Relaxed surfaces of CuAlTe2 (I-42d)

Miller indices refer to the conventional cell with roughly a = 6.0 Å, c = 12.0 Å. A slab's termination, or an adsorbate's site, needn't be the most stable one. Unless it was free, the lattice is the bulk crystal's, which may come from another functional.

A (110) slab (6 Al, 6 Cu and 12 Te atoms), relaxed in r2SCAN:
24
Lattice="7.3688 0 0 -2.4132 6.9624 0 0 0 25.0129" pbc="T T F"
Te 2.438 5.993 6.785
Te -0.044 2.589 7.147
Cu 2.17 3.715 7.794
Al 6.808 0.14 7.919
Cu 1.652 6.876 9.057
Te 3.774 2.512 9.329
Al -1.146 3.519 9.32
Te -0.99 6.145 9.304
Te 2.6 6.05 11.35
Cu -2.329 6.961 11.361
Te 0.037 2.582 11.507
Al 2.547 3.407 11.486
Te -1.17 6.063 13.506
Al 1.341 6.888 13.527
Te 3.807 2.568 13.663
Cu -1.123 3.48 13.652
Al 0.061 0.037 15.693
Te 0.216 2.664 15.709
Te 2.568 5.994 15.684
Cu 2.859 3.395 15.956
Al 5.602 3.621 17.094
Cu 3.377 0.233 17.219
Te -1.251 6.071 17.866
Te 3.644 2.512 18.227

A (101) slab (6 Al, 6 Cu and 12 Te atoms), relaxed in r2SCAN with the first 10 atoms held:
24
Lattice="6.0429 0 0 -3.0215 6.7208 0 0 0 29.8232" pbc="T T F"
Te 1.511 6.002 11.898
Cu 3.021 4.004 12.528
Te 1.561 1.984 13.203
Cu 0 6.685 13.877
Te -1.511 4.688 14.507
Al 0 2.646 15.227
Te 4.482 0.626 15.901
Al 3.021 5.327 16.576
Te 1.511 3.285 17.295
Cu 3.021 1.288 17.926
Te 1.092 4.603 7.45
Cu 2.94 5.904 8.314
Cu 2.653 3.262 8.87
Te 1.614 0.762 9.143
Al 0.108 5.363 9.731
Te -1.513 3.39 10.531
Al 0.006 1.305 11.177
Te -1.465 5.973 18.603
Cu 0.087 4.019 19.343
Te 4.621 1.963 19.833
Al 3.029 6.572 20.669
Al 2.555 2.407 21.3
Te 1.394 4.682 21.476
Te 1.477 0.578 22.668

A (102) slab (10 Al, 10 Cu and 20 Te atoms), relaxed in r2SCAN with the first 8 atoms held:
40
Lattice="6.0429 0 0 0 17.0361 0 0 0 22.8481" pbc="T T F"
Te 1.511 0.021 11.389
Cu 3.021 2.116 11.424
Te 1.561 4.245 11.424
Cu 3.021 6.375 11.424
Al 3.021 10.634 11.424
Te 1.461 12.763 11.424
Al 3.021 14.893 11.424
Te 1.511 8.469 11.459
Te 1.345 12.715 6.843
Te 1.427 16.983 6.94
Te 1.35 8.51 6.991
Te 1.394 4.192 7.107
Cu 2.477 6.408 7.758
Cu 2.49 10.641 7.761
Al 2.449 14.732 7.813
Al 2.521 2.039 7.966
Cu 0.201 12.764 9.147
Al 0.053 8.565 9.179
Cu 0.122 16.985 9.203
Al 6.009 4.347 9.303
Te 4.469 6.437 9.299
Te 4.543 10.721 9.265
Te 4.58 14.876 9.287
Te 4.633 2.056 9.407
Te 4.633 6.434 13.441
Te 4.469 2.053 13.549
Al 6.009 4.143 13.546
Cu 0.122 8.541 13.645
Te 4.58 10.65 13.561
Te 4.543 14.805 13.583
Cu 0.201 12.762 13.701
Al 0.053 16.961 13.669
Al 2.521 6.451 14.882
Al 2.449 10.794 15.035
Cu 2.477 2.082 15.09
Cu 2.49 14.885 15.087
Te 1.394 4.298 15.742
Te 1.427 8.543 15.908
Te 1.35 17.016 15.857
Te 1.345 12.812 16.005

A (112) slab (6 Al, 6 Cu and 12 Te atoms), relaxed in r2SCAN with the first 8 atoms held:
24
Lattice="7.3688 0 0 0 8.546 0 0 0 22.1214" pbc="T T F"
Te 4.895 4.238 10.611
Te 1.211 6.445 10.611
Te 4.854 0.035 10.669
Te 1.17 2.101 10.669
Cu 2.413 0 11.51
Cu 6.098 2.136 11.51
Al 2.413 4.273 11.51
Al 6.098 6.409 11.51
Te 3.749 2.194 7.084
Te 0.066 8.495 7.086
Te 0.06 4.333 7.185
Te 3.745 6.355 7.182
Al 1.237 2.159 7.839
Al 4.92 8.53 7.829
Cu 5.004 4.285 7.972
Cu 1.321 6.403 7.97
Al 4.19 2.033 13.134
Al 0.517 0.039 13.153
Cu 0.333 4.171 13.95
Cu 4.018 6.451 13.968
Te 2.857 4.21 14.131
Te 6.543 6.412 14.133
Te 2.863 0.081 14.387
Te 6.541 2 14.37
